Relaxed surfaces of ZnBe3B2Li2O8 (P-4)

Miller indices refer to the conventional cell with roughly a = 4.1 Å, c = 7.1 Å. A slab's termination, or an adsorbate's site, needn't be the most stable one. Unless it was free, the lattice is the bulk crystal's, which may come from another functional.

A (110) slab (8 B, 12 Be, 8 Li, 32 O and 4 Zn atoms), relaxed in r2SCAN with the first 29 atoms held:
64
Lattice="5.7971 0 0 0 7.1706 0 0 0 24.6137" pbc="T T F"
B 1.449 1.882 10.084
Li 4.348 1.905 10.084
O 3.145 4.412 10.117
O 5.55 4.412 10.051
Li 1.449 5.265 10.084
B 4.348 5.289 10.084
O 0.253 1.011 10.239
O 1.482 2.759 11.286
O 4.503 6.159 11.28
Be 0 0 11.533
Zn 2.899 0 11.533
Be 0 3.585 11.533
Be 2.899 3.585 11.533
O 4.315 2.759 11.78
O 1.294 6.159 11.787
O 5.544 1.011 12.827
O 2.652 4.412 12.949
Li 1.449 1.905 12.982
B 4.348 1.882 12.982
O 0.247 4.412 13.015
B 1.449 5.289 12.982
Li 4.348 5.265 12.982
O 3.152 1.011 13.138
O 4.381 2.759 14.185
O 1.604 6.159 14.178
Zn 0 0 14.432
Be 2.899 0 14.432
Be 0 3.585 14.432
Be 2.899 3.585 14.432
O 5.566 1.239 7.017
Li 1.523 2.016 7.029
Li 4.309 5.224 7.154
O 3.19 0.989 7.312
O 2.642 4.358 7.294
O 0.264 4.562 7.364
B 4.362 1.675 7.464
B 1.513 5.069 7.553
O 1.642 6.246 8.307
O 4.353 2.781 8.367
Zn 0.014 0.042 8.532
Be 2.931 0.025 8.587
Be 5.793 3.585 8.636
Be 2.896 3.537 8.668
O 1.407 2.747 8.887
O 4.214 6.181 8.885
O 2.654 1.018 9.925
O 1.418 2.733 14.692
O 4.188 6.177 14.664
O 2.645 0.993 15.79
O 5.556 4.452 15.796
Li 4.34 1.791 15.928
B 1.466 1.864 15.92
O 3.138 4.433 15.871
B 4.337 5.306 15.858
Li 1.452 5.242 15.99
O 0.246 1.017 16.079
O 1.493 2.802 17.099
Be 3.015 3.396 17.101
Be 5.722 3.407 17.08
O 4.49 6.19 17.05
Be 0.069 6.96 17.135
Zn 2.838 7.008 17.4
O 4.367 2.857 17.514
O 1.237 6.218 17.661

A (102) slab (8 B, 12 Be, 8 Li, 32 O and 4 Zn atoms), relaxed in r2SCAN with the first 30 atoms held:
64
Lattice="4.0992 0 0 0 10.8918 0 0 0 23.9145" pbc="T T F"
Li 2.05 8.187 9.921
Be 2.05 0.092 10.005
O 1.314 1.582 10.046
Be 2.05 5.538 10.005
B 2.05 2.874 10.072
O 0.827 6.74 10.053
O 1.176 4.074 10.188
O 3.272 5.425 11.203
O 2.923 2.829 11.277
B 0 6.66 11.288
Li 0 1.347 11.44
Be 0 3.996 11.355
Zn 0 9.441 11.355
O 3.144 7.787 11.459
O 2.785 10.826 11.487
O 0.955 6.679 12.427
Li 2.05 5.102 12.619
Be 2.05 2.453 12.704
Be 2.05 7.899 12.704
O 1.314 9.388 12.745
O 0.827 3.655 12.751
B 2.05 10.68 12.771
O 1.176 0.988 12.887
O 3.272 2.34 13.902
B 0 3.574 13.987
O 2.923 10.635 13.976
Be 0 0.91 14.054
Zn 0 6.356 14.054
Li 0 9.153 14.138
O 3.144 4.701 14.157
Li 1.962 0.335 7.033
O 1.199 1.994 7.013
O 1.375 4.684 7.25
O 0.917 9.703 7.379
Be 1.885 3.205 7.512
O 1.186 7.067 7.489
Be 1.866 8.519 7.605
B 1.851 5.857 7.669
Zn 0.055 1.621 8.458
O 3.241 8.471 8.461
B 0.035 9.76 8.525
O 2.915 5.889 8.597
Be 4.048 7.087 8.642
Li 4.087 4.388 8.654
O 3.181 10.866 8.688
O 2.83 3.055 8.812
O 0.955 9.741 9.735
O 2.765 7.75 14.151
O 0.945 3.577 15.148
Be 2.008 10.231 15.399
O 0.882 0.564 15.498
Li 2.074 2.116 15.461
Be 2.062 4.827 15.475
O 1.312 6.329 15.485
B 2.086 7.57 15.495
O 1.182 8.834 15.621
B 3.921 0.528 16.433
Be 3.95 8.819 16.44
O 3.059 7.625 16.546
O 3.235 10.215 16.532
Zn 4.022 3.392 16.783
O 2.708 4.649 16.898
Li 3.927 6.08 16.937
O 3.422 1.618 16.996

A (103) slab (10 B, 15 Be, 10 Li, 40 O and 5 Zn atoms), relaxed in r2SCAN with the first 31 atoms held:
80
Lattice="4.0992 0 0 0 14.2355 0 0 0 24.2736" pbc="T T F"
B 2.05 1.019 10.191
O 3.144 9.121 10.418
O 1.176 2.175 10.532
Be 2.05 3.647 10.63
Zn 0 10.765 10.63
O 0.827 4.818 10.904
Li 2.05 6.264 11.049
O 2.785 12.1 11.023
O 0.955 7.849 11.16
Li 0 13.495 11.244
O 2.923 0.746 11.365
Be 0 1.877 11.663
Be 2.05 8.994 11.663
O 3.272 3.309 11.784
O 1.314 10.449 11.985
B 0 4.505 12.102
B 2.05 11.713 12.256
O 3.144 5.58 12.483
O 1.176 12.869 12.597
Be 2.05 0.106 12.695
Zn 0 7.224 12.695
O 0.827 1.277 12.969
Li 2.05 2.723 13.114
O 2.785 8.558 13.087
O 0.955 4.308 13.224
Li 0 9.954 13.308
O 2.923 11.44 13.43
Be 2.05 5.453 13.727
Be 0 12.571 13.727
O 3.272 14.003 13.849
O 1.314 6.908 14.05
Li 0.131 6.345 6.926
O 0.702 1.267 7.18
O 2.939 7.619 7.3
O 1.725 3.52 7.496
Be 1.911 1.918 7.677
Be 3.856 8.755 7.733
O 3.517 10.271 7.688
Zn 0.006 0.013 8.292
B 1.979 4.491 8.341
B 3.935 11.424 8.282
O 1.214 5.686 8.408
O 3.161 12.557 8.378
Be 2.105 7.167 8.54
Li 0.017 2.616 8.734
O 0.847 8.315 8.836
Li 1.99 9.822 8.801
O 2.755 1.398 8.963
O 1.004 11.398 9.068
O 2.945 4.309 9.344
Be 2.03 12.622 9.601
Be 4.094 5.432 9.654
O 3.292 6.829 9.782
O 1.276 13.991 9.896
B 0.008 8.033 10.063
B 4.072 0.968 14.169
B 2.058 8.188 14.3
O 3.095 2.053 14.538
O 1.178 9.349 14.617
Be 2.042 10.79 14.715
Zn 0.06 3.576 14.83
O 2.867 5.026 15.089
O 0.901 11.94 15.069
O 0.855 0.812 15.29
Li 4.069 6.414 15.505
O 2.951 7.946 15.492
Li 2.149 13.675 15.615
Be 0.066 9.061 15.842
Be 2.049 1.824 15.852
O 3.244 10.554 15.944
B 1.926 4.797 16.12
B 4.032 11.745 16.083
O 1.442 3.509 16.22
Be 1.826 7.446 16.617
O 1.457 5.919 16.744
O 3.79 12.639 17.016
Zn 0.155 0.376 17.097
O 2.427 0.932 17.081
O 0.919 8.585 17.072
Li 2.174 9.894 17.427
